Relaxed structures from a DFT study of these cases:
- the reaction O-H* + MoO2Cl2 → O-MoO2Cl* + HCl at a full inhibitor layer of bis(dimethylamino)dimethylsilane (bound by SiMe2(NMe2)2 + H* → SiC4H12N* + C2H7N; 2.1 per nm²), less one molecule per cell, on amorphous SiO2 with 4.1 OH per nm²
- MoO2Cl2 adsorbed on a full inhibitor layer of bis(dimethylamino)dimethylsilane (bound by SiMe2(NMe2)2 + H* → SiC4H12N* + C2H7N; 2.1 per nm²), less one molecule per cell, on amorphous SiO2 with 4.1 OH per nm²
- the reaction O-[C4H12NSi]* + MoO2Cl2 → O-MoOCl2(O[C4H12NSi])* at a full inhibitor layer of bis(dimethylamino)dimethylsilane (bound by SiMe2(NMe2)2 + H* → SiC4H12N* + C2H7N; 2.1 per nm²), less one molecule per cell, on amorphous SiO2 with 4.1 OH per nm²
- MoO2Cl2 adsorbed on a full inhibitor layer of bis(dimethylamino)dimethylsilane (bound by SiMe2(NMe2)2 + H* → SiC4H12N* + C2H7N; 2.1 per nm²) on amorphous SiO2 with 4.1 OH per nm²
- the reaction O-H* + MoO2Cl2 → O-MoO2Cl* + HCl at a full inhibitor layer of bis(dimethylamino)dimethylsilane (bound by SiMe2(NMe2)2 + H* → SiC4H12N* + C2H7N; 2.1 per nm²) on amorphous SiO2 with 4.1 OH per nm²
- the reaction O-[C4H12NSi]* + MoO2Cl2 → O-MoOCl2(O[C4H12NSi])* at a full inhibitor layer of bis(dimethylamino)dimethylsilane (bound by SiMe2(NMe2)2 + H* → SiC4H12N* + C2H7N; 2.1 per nm²) on amorphous SiO2 with 4.1 OH per nm²

They can include metastable forms and reference structures, such as a clean host or a free molecule. Learned potentials proposed many of the starting structures, and made any amorphous part.

A slab (C12Cl2H45MoN3O62Si32), relaxed in r2SCAN+rVV10 with the first 34 atoms held:
157
Lattice="12.0481 0 0 -0.1842 12.0409 0 0 0 30" pbc="T T F"
H 6.495 8.504 6
H 1.397 2.37 6.221
H 5.891 4.253 6.189
H 11.44 11.547 6.235
O 0.269 11.591 6.618
O 0.771 2.226 6.933
O 8.161 3.645 7.092
H 10.633 4.226 7.212
Si 6.606 3.958 7.436
Si 6.571 8.685 7.449
Si 0.771 0.764 7.654
O 7.192 10.182 7.744
H 2.94 4.14 7.884
Si 9.444 3.98 8.027
O 5.941 2.668 8.148
O 7.549 7.546 8.092
O 5.076 8.57 8.086
O 2.237 0.405 8.21
O 6.488 5.182 8.481
O 9.145 0.083 8.704
O 11.695 0.874 8.784
O 9.067 5.368 8.81
O 3.884 10.753 8.875
O 9.703 2.679 8.951
Si 7.654 6.183 8.968
Si 7.948 10.878 9.001
Si 3.326 0.06 9.346
Si 10.2 1.178 9.301
Si 4.285 9.267 9.312
O 8.806 9.659 9.647
O 2.968 8.441 9.835
O 6.863 11.426 10.101
O 5.329 9.28 10.562
O 2.308 11.819 10.685
Si 3.002 4.301 9.334
O 2.978 5.895 9.49
O 4.47 1.167 9.664
Si 5.362 2.521 9.666
O 4.374 3.75 9.986
O 1.791 3.597 10.155
O 7.313 6.465 10.516
Si 2.833 7.031 10.6
O 6.543 2.646 10.787
O 10.36 1.114 10.905
Si 9.19 9.484 11.216
O 1.409 6.795 11.353
O 10.671 10.041 11.454
O 11.754 3.275 11.616
O 4.13 7.039 11.591
Si 1.323 3.323 11.685
O 9.014 7.974 11.735
Si 7.101 11.499 11.705
O 9.058 3.168 11.828
Si 4.985 8.397 11.916
O 7.965 0.871 12.01
Si 7.608 2.442 11.998
Si 10.473 2.352 11.959
Si 7.681 7.072 11.961
Si 2.016 0.311 12.125
O 8.166 10.363 12.109
O 2.014 1.94 12.213
O 0.315 11.879 12.325
O 6.415 7.948 12.519
O 1.764 4.573 12.656
Si 11.462 10.618 12.734
O 5.858 11.352 12.729
Si 1.207 6.101 12.821
O 4.007 9.262 12.868
O 8.006 5.919 13.023
O 0.388 9.394 13.146
O 2.752 11.631 13.25
O 10.774 1.772 13.434
O 7.041 2.747 13.487
O 11.784 6.03 13.507
O 1.962 7.191 13.783
Si 3.377 10.297 13.941
O 10.419 11.189 13.864
H 4.581 6.225 14.104
Si 1.162 8.537 14.283
H 4.995 4.534 14.364
Si 5.951 11.287 14.382
Si 10.274 0.641 14.466
H 7.954 10.254 14.488
Si 8.532 5.831 14.559
O 8.715 0.949 14.715
Si 7.369 1.858 14.835
H 1.321 2.207 14.777
O 9.207 4.39 14.829
O 9.702 6.941 14.782
C 4.658 5.445 14.865
O 2.283 9.534 14.867
O 7.075 10.25 14.877
O 4.547 10.73 14.945
O 6.211 0.744 14.963
H 3.578 1.18 15.049
Si 11.271 6.619 14.963
H 3.648 5.279 15.245
O -0.003 8.035 15.274
H 1.937 3.738 15.407
H 8.778 3.852 15.519
O 7.335 6.184 15.563
H 4.205 2.709 15.665
C 1.508 2.771 15.7
O 11.047 0.769 15.89
C 3.694 1.783 15.955
O 7.472 2.791 16.13
H 0.551 2.96 16.18
O 11.618 5.671 16.213
Si 5.84 5.983 16.183
H 5.272 8.369 16.268
H 6.787 3.461 16.501
H 4.361 1.243 16.63
N 2.42 2.07 16.587
H 1.387 10.938 16.76
C 5.343 7.565 17.007
Cl 9.165 10.841 17.149
H 10.178 8.048 17.211
H 4.005 4.104 17.32
N 6.052 4.663 17.34
H 2.03 7.047 17.272
H 3.05 11.026 17.307
H 4.376 7.486 17.508
C 2.023 11.279 17.581
H 6.086 7.875 17.746
H 0.836 8.261 17.721
Mo 10.726 0.566 17.755
H 8.034 5.227 17.838
Si 11.912 5.963 17.827
Si 1.978 1.052 17.894
O 0.327 1.312 18.05
C 4.835 4.207 18.019
C 1.201 7.26 17.953
H 1.353 4.044 18.126
O 9.649 1.753 18.199
H 8.765 7.681 18.192
C 9.861 7.738 18.207
C 7.126 4.868 18.325
H 5.008 3.228 18.473
H 1.762 10.703 18.472
H 11.762 3.614 18.621
C 0.458 4.41 18.635
N 10.44 6.456 18.572
H 7.36 3.92 18.817
H 4.534 4.9 18.817
H 10.143 8.539 18.906
H 1.602 7.277 18.971
H 6.828 5.592 19.095
H 3.835 1.284 19.494
C 2.767 1.517 19.507
H 2.648 2.576 19.732
H 0.727 4.605 19.676
Cl 10.899 11.367 19.7
C 10.075 6.054 19.916
H 8.987 6.079 20.032
H 10.407 5.037 20.122
H 2.318 0.936 20.317
H 10.496 6.72 20.685

A slab (C8Cl2H34MoN2O62Si31), relaxed in r2SCAN+rVV10 with the first 34 atoms held:
140
Lattice="12.0481 0 0 -0.1842 12.0409 0 0 0 27.5" pbc="T T F"
H 6.495 8.504 6
H 1.397 2.37 6.221
H 5.891 4.253 6.189
H 11.44 11.547 6.235
O 0.269 11.591 6.618
O 0.771 2.226 6.933
O 8.161 3.645 7.092
H 10.633 4.226 7.212
Si 6.606 3.958 7.436
Si 6.571 8.685 7.449
Si 0.771 0.764 7.654
O 7.192 10.182 7.743
H 2.94 4.14 7.884
Si 9.444 3.98 8.027
O 5.941 2.668 8.148
O 7.549 7.546 8.092
O 5.076 8.57 8.086
O 2.237 0.405 8.21
O 6.488 5.182 8.481
O 9.145 0.083 8.704
O 11.695 0.874 8.784
O 9.067 5.368 8.81
O 3.884 10.753 8.875
O 9.703 2.679 8.951
Si 7.654 6.183 8.968
Si 7.948 10.878 9
Si 3.326 0.06 9.347
Si 10.2 1.178 9.301
Si 4.285 9.267 9.312
O 8.806 9.659 9.647
O 2.968 8.441 9.835
O 6.863 11.426 10.101
O 5.329 9.28 10.562
O 2.308 11.819 10.685
Si 3.022 4.295 9.329
O 3.019 5.89 9.466
O 4.472 1.163 9.66
Si 5.366 2.512 9.662
O 4.389 3.745 9.992
O 1.811 3.587 10.145
O 7.314 6.455 10.523
Si 2.849 7.023 10.573
O 6.559 2.62 10.767
O 10.341 1.083 10.903
Si 9.192 9.478 11.219
O 1.396 6.796 11.262
O 11.735 3.261 11.53
O 10.67 10.021 11.501
O 4.127 7.033 11.586
Si 1.304 3.311 11.66
O 9.012 7.965 11.729
Si 7.093 11.481 11.711
O 9.055 3.158 11.845
Si 10.482 2.33 11.927
Si 4.967 8.4 11.917
O 7.964 0.852 12.035
Si 7.592 2.414 11.995
Si 7.664 7.092 11.963
Si 2.006 0.284 12.14
O 8.153 10.343 12.103
O 1.961 1.922 12.218
O 0.32 11.813 12.355
O 6.404 7.97 12.514
O 1.685 4.585 12.624
Si 1.149 6.129 12.724
O 5.855 11.338 12.739
Si 11.394 10.624 12.816
O 3.981 9.262 12.857
O 7.968 5.974 13.067
O 11.685 6.143 13.322
O 2.744 11.613 13.268
O 10.768 1.847 13.428
O 0.192 9.372 13.393
O 7.032 2.777 13.465
H 9.278 3.866 13.586
O 1.917 7.185 13.708
O 10.317 11.302 13.835
Si 3.364 10.275 13.961
Si 1.125 8.47 14.365
Si 5.944 11.313 14.398
Si 10.275 0.742 14.512
O 9.26 4.214 14.488
Si 8.559 5.677 14.544
H 8.015 10.405 14.598
O 8.719 1.078 14.798
O 6.194 0.779 14.946
Si 7.326 1.927 14.853
Si 11.299 6.449 14.901
O 2.278 9.478 14.874
O 7.113 10.333 14.925
O 4.553 10.709 14.945
H 1.477 2.783 15.028
O 9.714 6.752 14.959
H 5.285 7.836 15.106
H 4.492 6.262 15.169
H 2.539 4.169 15.277
O 0.097 7.767 15.415
O 7.407 5.641 15.657
C 1.913 3.434 15.79
O 11.694 5.186 15.797
C 4.946 7.045 15.781
O 11.14 0.781 15.866
H 7.269 3.817 16.044
O 7.167 2.857 16.148
O 9.922 9.792 16.077
H 11.293 1.662 16.342
H 2.572 2.825 16.412
H 4.175 7.476 16.424
Si 6.413 6.45 16.746
H 7.642 8.558 16.656
Si 0.574 4.257 16.77
H 9.746 3.948 16.965
H 4.059 4.917 17.168
N 11.569 2.992 17.398
C 7.42 7.835 17.446
Cl 0.724 10.678 17.476
H 5.015 3.478 17.568
Mo 10.598 10.101 17.58
H 1.806 6.165 17.721
C 10.209 3.395 17.779
C 4.772 4.503 17.879
H 8.37 7.491 17.856
H 9.601 2.505 17.965
N 5.954 5.339 17.958
C 1.199 5.354 18.133
H 1.162 1.928 18.202
H 6.874 8.358 18.235
O 10.555 8.647 18.415
C 0.155 2.235 18.487
H 11.624 1.333 18.694
H 7.24 3.833 18.71
H 10.199 4.012 18.688
H 0.361 5.816 18.663
Cl 9.284 11.545 18.711
H 4.278 4.452 18.858
H 1.811 4.82 18.861
C 6.908 4.854 18.939
H 7.788 5.499 18.974
H 0.214 2.818 19.416
H 6.462 4.845 19.941

A slab (C8Cl2H34MoN2O62Si31), relaxed in r2SCAN+rVV10 with the first 34 atoms held:
140
Lattice="12.0481 0 0 -0.1842 12.0409 0 0 0 27.5" pbc="T T F"
H 6.495 8.504 6
H 1.397 2.37 6.221
H 5.891 4.253 6.189
H 11.44 11.547 6.235
O 0.269 11.591 6.618
O 0.771 2.226 6.933
O 8.161 3.645 7.092
H 10.633 4.226 7.212
Si 6.606 3.958 7.436
Si 6.571 8.685 7.449
Si 0.771 0.764 7.654
O 7.192 10.182 7.743
H 2.94 4.14 7.884
Si 9.444 3.98 8.027
O 5.941 2.668 8.148
O 7.549 7.546 8.092
O 5.076 8.57 8.086
O 2.237 0.405 8.21
O 6.488 5.182 8.481
O 9.145 0.083 8.704
O 11.695 0.874 8.784
O 9.067 5.368 8.81
O 3.884 10.753 8.875
O 9.703 2.679 8.951
Si 7.654 6.183 8.968
Si 7.948 10.878 9
Si 3.326 0.06 9.347
Si 10.2 1.178 9.301
Si 4.285 9.267 9.312
O 8.806 9.659 9.647
O 2.968 8.441 9.835
O 6.863 11.426 10.101
O 5.329 9.28 10.562
O 2.308 11.819 10.685
Si 3.022 4.295 9.33
O 3.025 5.89 9.462
O 4.473 1.162 9.661
Si 5.366 2.511 9.662
O 4.388 3.742 9.995
O 1.81 3.59 10.146
O 7.313 6.457 10.522
Si 2.853 7.022 10.571
O 6.563 2.622 10.763
O 10.342 1.083 10.905
Si 9.192 9.477 11.218
O 1.398 6.794 11.254
O 11.737 3.256 11.539
O 10.671 10.021 11.494
O 4.129 7.032 11.585
Si 1.307 3.311 11.663
O 9.014 7.963 11.73
Si 7.091 11.479 11.711
Si 10.486 2.324 11.935
O 9.058 3.153 11.856
Si 4.966 8.401 11.919
O 7.963 0.85 12.032
Si 7.59 2.412 11.995
Si 7.664 7.091 11.963
Si 2.007 0.284 12.141
O 8.153 10.341 12.104
O 1.967 1.923 12.219
O 0.319 11.816 12.353
O 6.404 7.971 12.515
O 1.686 4.587 12.625
Si 1.148 6.132 12.717
O 5.853 11.337 12.74
Si 11.395 10.623 12.808
O 3.979 9.26 12.859
O 7.965 5.968 13.062
O 11.679 6.151 13.298
O 2.741 11.61 13.271
O 10.775 1.841 13.439
O 0.194 9.373 13.388
O 7.018 2.774 13.461
H 9.272 3.859 13.574
O 1.915 7.187 13.701
O 10.313 11.299 13.823
Si 3.36 10.27 13.966
Si 1.12 8.468 14.365
Si 5.939 11.311 14.401
Si 10.256 0.731 14.505
O 9.255 4.202 14.479
Si 8.556 5.666 14.539
H 8.007 10.391 14.586
O 8.702 1.071 14.78
Si 7.313 1.926 14.851
Si 11.299 6.443 14.882
O 2.271 9.475 14.878
O 7.11 10.335 14.929
O 4.549 10.706 14.948
O 6.181 0.778 14.95
H 1.428 2.699 15.026
O 9.713 6.739 14.953
H 5.368 7.9 15.14
H 4.514 6.358 15.202
H 2.533 4.055 15.255
O 0.089 7.759 15.405
O 7.406 5.629 15.652
C 1.881 3.35 15.778
O 11.709 5.168 15.754
C 5.003 7.12 15.814
O 11.088 0.75 15.891
H 7.269 3.815 16.045
O 7.169 2.855 16.148
O 9.95 9.888 16.091
H 11.231 1.628 16.375
H 2.517 2.731 16.415
H 4.255 7.577 16.466
Si 0.571 4.236 16.741
H 7.719 8.546 16.691
Si 6.455 6.463 16.764
H 9.739 4.024 16.953
H 4.106 4.909 17.098
N 11.53 3.02 17.416
C 7.523 7.802 17.467
Cl 0.71 10.882 17.513
H 5.056 3.484 17.558
H 1.851 6.139 17.626
Mo 10.533 10.46 17.556
C 10.199 3.515 17.798
C 4.791 4.51 17.846
H 8.489 7.433 17.816
N 5.962 5.357 17.969
H 9.557 2.675 18.072
C 1.235 5.352 18.07
H 1.089 1.938 18.266
H 7.03 8.309 18.299
Cl 9.061 11.939 18.437
C 0.104 2.315 18.547
H 0.416 5.844 18.602
O 10.435 9.15 18.596
H 10.244 4.203 18.654
H 11.536 1.461 18.836
H 7.246 3.869 18.764
H 4.254 4.467 18.803
H 1.85 4.827 18.803
C 6.88 4.881 18.988
H 7.741 5.546 19.072
H 0.211 2.961 19.429
H 6.386 4.85 19.966

A slab (C8H34N2O60Si31), relaxed in r2SCAN+rVV10 with the first 34 atoms held:
135
Lattice="12.0481 0 0 -0.1842 12.0409 0 0 0 27.5" pbc="T T F"
H 6.495 8.504 6
H 1.397 2.37 6.221
H 5.891 4.253 6.189
H 11.44 11.547 6.235
O 0.269 11.591 6.618
O 0.771 2.226 6.933
O 8.161 3.645 7.092
H 10.633 4.226 7.212
Si 6.606 3.958 7.436
Si 6.571 8.685 7.449
Si 0.771 0.764 7.654
O 7.192 10.182 7.743
H 2.94 4.14 7.884
Si 9.444 3.98 8.027
O 5.941 2.668 8.148
O 7.549 7.546 8.092
O 5.076 8.57 8.086
O 2.237 0.405 8.21
O 6.488 5.182 8.481
O 9.145 0.083 8.704
O 11.695 0.874 8.784
O 9.067 5.368 8.81
O 3.884 10.753 8.875
O 9.703 2.679 8.951
Si 7.654 6.183 8.968
Si 7.948 10.878 9
Si 3.326 0.06 9.347
Si 10.2 1.178 9.301
Si 4.285 9.267 9.312
O 8.806 9.659 9.647
O 2.968 8.441 9.835
O 6.863 11.426 10.101
O 5.329 9.28 10.562
O 2.308 11.819 10.685
Si 3.022 4.295 9.33
O 3.016 5.89 9.47
O 4.472 1.163 9.661
Si 5.367 2.512 9.663
O 4.392 3.746 9.992
O 1.815 3.584 10.146
O 7.315 6.457 10.523
Si 2.851 7.024 10.578
O 6.557 2.619 10.774
O 10.342 1.078 10.899
Si 9.188 9.484 11.223
O 1.404 6.797 11.28
O 11.739 3.261 11.529
O 10.657 10.036 11.524
O 4.129 7.036 11.589
Si 1.308 3.308 11.662
O 9.011 7.97 11.732
Si 7.089 11.489 11.708
O 9.061 3.161 11.833
Si 10.485 2.326 11.916
Si 4.968 8.403 11.92
O 7.97 0.853 12.035
Si 7.599 2.416 11.997
Si 7.665 7.092 11.962
Si 2.003 0.281 12.141
O 8.143 10.345 12.109
O 1.962 1.918 12.219
O 0.317 11.812 12.365
O 6.406 7.97 12.515
O 1.701 4.577 12.627
Si 1.169 6.122 12.742
O 5.845 11.356 12.731
Si 11.402 10.617 12.838
O 3.989 9.261 12.87
O 7.973 5.973 13.063
O 11.709 6.12 13.347
O 2.745 11.611 13.267
O 10.763 1.819 13.403
O 0.221 9.357 13.367
O 7.061 2.777 13.475
H 9.302 3.864 13.571
O 1.935 7.179 13.729
O 10.35 11.264 13.909
Si 3.367 10.279 13.969
Si 1.137 8.471 14.369
H 7.98 10.377 14.43
Si 5.946 11.323 14.389
Si 10.312 0.741 14.531
O 9.302 4.22 14.471
Si 8.584 5.673 14.532
O 8.751 1.074 14.821
Si 7.359 1.923 14.863
Si 11.313 6.457 14.916
O 9.726 6.763 14.948
O 2.278 9.489 14.888
O 7.131 10.342 14.885
O 4.558 10.725 14.948
O 6.218 0.782 14.952
H 1.486 2.808 15.094
H 4.597 6.505 15.238
H 5.53 8 15.162
H 2.524 4.214 15.338
O 0.096 7.785 15.412
O 7.444 5.63 15.659
O 11.231 0.858 15.83
C 5.127 7.245 15.842
C 1.911 3.47 15.853
O 11.691 5.224 15.859
H 7.292 3.82 16.041
O 7.195 2.861 16.153
H 11.319 1.739 16.306
H 2.58 2.876 16.478
H 4.408 7.745 16.494
H 7.912 8.543 16.717
Si 0.561 4.278 16.829
Si 6.549 6.513 16.778
H 9.743 4.041 17.036
H 4.123 5.096 17.144
N 11.54 3.02 17.426
H 5.016 3.617 17.543
C 7.701 7.788 17.477
C 10.181 3.412 17.808
H 1.811 6.156 17.833
H 8.656 7.359 17.784
H 9.553 2.522 17.905
C 4.804 4.645 17.866
N 6.013 5.436 17.989
H 1.104 1.876 18.17
C 1.186 5.346 18.217
H 7.259 8.295 18.336
C 0.094 2.167 18.459
H 11.554 1.253 18.568
H 7.228 3.866 18.732
H 10.16 3.949 18.767
H 4.283 4.597 18.83
H 0.35 5.803 18.753
H 1.78 4.781 18.937
C 6.926 4.894 18.978
H 7.826 5.507 19.049
H 0.136 2.669 19.434
H 6.455 4.876 19.968

A slab (C8Cl2H34MoN2O62Si31), relaxed in r2SCAN+rVV10 with the first 34 atoms held:
140
Lattice="12.0481 0 0 -0.1842 12.0409 0 0 0 27.5" pbc="T T F"
H 6.495 8.504 6
H 1.397 2.37 6.221
H 5.891 4.253 6.189
H 11.44 11.547 6.235
O 0.269 11.591 6.618
O 0.771 2.226 6.933
O 8.161 3.645 7.092
H 10.633 4.226 7.212
Si 6.606 3.958 7.436
Si 6.571 8.685 7.449
Si 0.771 0.764 7.654
O 7.192 10.182 7.743
H 2.94 4.14 7.884
Si 9.444 3.98 8.027
O 5.941 2.668 8.148
O 7.549 7.546 8.092
O 5.076 8.57 8.086
O 2.237 0.405 8.21
O 6.488 5.182 8.481
O 9.145 0.083 8.704
O 11.695 0.874 8.784
O 9.067 5.368 8.81
O 3.884 10.753 8.875
O 9.703 2.679 8.951
Si 7.654 6.183 8.968
Si 7.948 10.878 9
Si 3.326 0.06 9.347
Si 10.2 1.178 9.301
Si 4.285 9.267 9.312
O 8.806 9.659 9.647
O 2.968 8.441 9.835
O 6.863 11.426 10.101
O 5.329 9.28 10.562
O 2.308 11.819 10.685
Si 3.003 4.295 9.333
O 2.981 5.889 9.491
O 4.469 1.166 9.659
Si 5.36 2.518 9.665
O 4.378 3.751 9.986
O 1.794 3.579 10.141
O 7.309 6.463 10.517
Si 2.836 7.031 10.592
O 6.529 2.625 10.796
O 10.358 1.103 10.9
Si 9.18 9.476 11.219
O 1.398 6.826 11.321
O 10.663 10.017 11.477
O 11.739 3.287 11.577
O 4.125 7.044 11.592
Si 1.309 3.317 11.669
Si 7.093 11.507 11.706
O 9.046 3.178 11.751
O 9.002 7.967 11.751
Si 10.457 2.37 11.918
Si 4.975 8.404 11.923
O 7.972 0.869 12.034
Si 7.612 2.443 11.992
Si 7.668 7.064 11.965
Si 2.008 0.299 12.132
O 8.15 10.356 12.109
O 1.978 1.929 12.208
O 0.313 11.839 12.334
O 6.408 7.946 12.522
O 1.731 4.59 12.615
O 5.846 11.37 12.725
Si 1.186 6.117 12.774
Si 11.439 10.603 12.762
O 4.008 9.27 12.882
O 7.975 5.902 13.025
O 0.309 9.365 13.251
O 2.736 11.62 13.262
O 10.737 1.796 13.394
O 11.737 6.082 13.417
O 7.105 2.788 13.491
H 4.936 5.577 13.649
O 1.947 7.174 13.766
O 10.382 11.204 13.864
Si 3.377 10.301 13.966
Si 1.157 8.499 14.328
H 7.887 10.251 14.265
Si 10.269 0.671 14.44
Si 5.945 11.35 14.385
H 4.945 4.023 14.476
O 9.353 4.214 14.501
Si 8.566 5.644 14.509
C 4.737 5.087 14.605
O 8.74 0.979 14.8
H 3.671 5.197 14.815
O 6.208 0.811 14.947
Si 7.393 1.908 14.855
Si 11.262 6.557 14.922
O 9.663 6.807 14.877
O 2.286 9.506 14.881
O 7.148 10.387 14.865
O 4.552 10.767 14.948
H 5.875 8.167 15.117
H 10.058 4.116 15.152
O 0.032 7.909 15.34
Cl 1.503 3.001 15.534
O 7.386 5.603 15.598
H 0.683 4.013 15.673
O 11.163 0.835 15.788
O 11.598 5.383 16.003
Si 5.749 5.859 15.952
C 5.543 7.694 16.043
H 7.446 3.761 16.113
O 7.35 2.801 16.182
H 4.494 7.957 16.2
H 4.266 3.519 16.689
H 6.124 8.152 16.846
Cl 1.975 11.916 17.126
H 9.724 8.583 17.257
Mo 0.002 0.495 17.383
N 5.413 5.11 17.447
H 10.074 3.441 17.629
C 4.713 3.851 17.624
H 8.989 4.833 17.657
Si 11.368 5.542 17.707
H 8.956 7.057 17.708
H 0.088 8.911 17.752
H 5.39 3.061 17.97
H 1.781 5.495 17.985
C 9.713 7.782 18.006
C 9.924 4.434 18.057
N 11.02 7.155 18.125
O 11.082 11.259 18.144
H 1.052 3.93 18.337
O 11.929 1.812 18.426
H 3.909 3.96 18.362
C 0.924 5.006 18.455
H 6.548 6.523 18.516
C 0.001 8.113 18.496
H 0.971 7.626 18.589
C 6.034 5.574 18.673
H 9.412 8.226 18.962
H 9.791 4.303 19.134
H 6.768 4.849 19.051
H 0.946 5.23 19.523
H 5.285 5.726 19.46
H 11.807 8.582 19.457

A slab (C8ClH33MoN2O62Si31), relaxed in r2SCAN+rVV10 with the first 34 atoms held:
138
Lattice="12.0481 0 0 -0.1842 12.0409 0 0 0 27.5" pbc="T T F"
H 6.495 8.504 6
H 1.397 2.37 6.221
H 5.891 4.253 6.189
H 11.44 11.547 6.235
O 0.269 11.591 6.618
O 0.771 2.226 6.933
O 8.161 3.645 7.092
H 10.633 4.226 7.212
Si 6.606 3.958 7.436
Si 6.571 8.685 7.449
Si 0.771 0.764 7.654
O 7.192 10.182 7.743
H 2.94 4.14 7.884
Si 9.444 3.98 8.027
O 5.941 2.668 8.148
O 7.549 7.546 8.092
O 5.076 8.57 8.086
O 2.237 0.405 8.21
O 6.488 5.182 8.481
O 9.145 0.083 8.704
O 11.695 0.874 8.784
O 9.067 5.368 8.81
O 3.884 10.753 8.875
O 9.703 2.679 8.951
Si 7.654 6.183 8.968
Si 7.948 10.878 9
Si 3.326 0.06 9.347
Si 10.2 1.178 9.301
Si 4.285 9.267 9.312
O 8.806 9.659 9.647
O 2.968 8.441 9.835
O 6.863 11.426 10.101
O 5.329 9.28 10.562
O 2.308 11.819 10.685
Si 3.014 4.298 9.332
O 3.006 5.894 9.472
O 4.467 1.165 9.657
Si 5.361 2.515 9.664
O 4.385 3.751 9.987
O 1.809 3.593 10.158
O 7.305 6.462 10.515
Si 2.849 7.025 10.582
O 6.53 2.612 10.792
O 10.354 1.102 10.9
Si 9.177 9.471 11.222
O 1.412 6.802 11.3
O 11.73 3.295 11.544
O 10.656 10.014 11.505
O 4.136 7.037 11.585
O 9.035 3.182 11.739
Si 1.299 3.321 11.674
O 8.998 7.961 11.748
Si 7.092 11.506 11.706
Si 10.45 2.384 11.899
Si 4.977 8.401 11.921
O 7.973 0.866 12.046
Si 7.607 2.44 11.992
Si 7.664 7.06 11.965
Si 2.001 0.288 12.134
O 8.143 10.35 12.109
O 1.95 1.923 12.222
O 0.311 11.819 12.354
O 6.41 7.951 12.522
O 1.694 4.581 12.649
O 5.841 11.368 12.719
Si 1.166 6.127 12.761
Si 11.418 10.601 12.8
O 4.007 9.259 12.881
O 7.955 5.896 13.025
O 11.694 6.141 13.337
O 0.249 9.363 13.342
O 2.734 11.601 13.254
O 10.739 1.829 13.381
O 7.089 2.791 13.484
H 4.841 5.528 13.726
O 1.925 7.179 13.758
O 10.362 11.244 13.88
Si 3.373 10.283 13.968
H 7.868 10.221 14.235
Si 10.265 0.718 14.436
Si 1.133 8.482 14.381
Si 5.943 11.349 14.379
O 9.296 4.188 14.528
Si 8.544 5.634 14.511
H 4.897 3.992 14.587
C 4.68 5.056 14.7
O 8.748 1.033 14.827
O 6.211 0.809 14.942
Si 7.377 1.927 14.858
H 3.62 5.165 14.941
Si 11.25 6.509 14.883
O 9.652 6.787 14.867
O 2.288 9.49 14.889
O 7.159 10.403 14.86
O 4.552 10.76 14.941
H 10.127 4.155 15.025
H 5.831 8.15 15.085
O 0.044 7.819 15.39
O 7.358 5.608 15.594
O 11.202 0.928 15.765
O 11.57 5.232 15.82
Si 5.736 5.869 15.99
C 5.52 7.705 16.032
H 7.457 3.772 16.107
O 7.266 2.826 16.177
H 4.474 7.969 16.204
Cl 2.49 0.951 16.333
H 6.118 8.188 16.807
O 0.213 10.564 16.774
Mo 0.438 0.202 16.895
H 4.27 3.555 16.868
H 10.5 2.882 17.241
H 1.536 3.634 17.451
Si 11.611 5.082 17.505
N 5.445 5.17 17.521
H 2.031 5.316 17.528
H 9.753 7.978 17.651
C 4.803 3.89 17.757
H 9.338 4.092 17.754
C 10.369 3.756 17.885
C 1.303 4.597 17.912
H 9.134 6.337 17.864
H 5.528 3.113 18.024
H 0.113 8.428 18.133
N 11.192 6.55 18.263
C 9.836 7.07 18.264
O 0.091 0.614 18.488
H 6.606 6.626 18.501
H 4.075 3.977 18.573
C 6.15 5.654 18.692
H 1.111 7.106 18.759
C 0.105 7.524 18.753
H 10.476 3.421 18.919
H 1.461 4.495 18.988
H 6.947 4.962 19.003
H 9.517 7.322 19.283
H 5.464 5.767 19.541
H 11.905 7.818 19.78
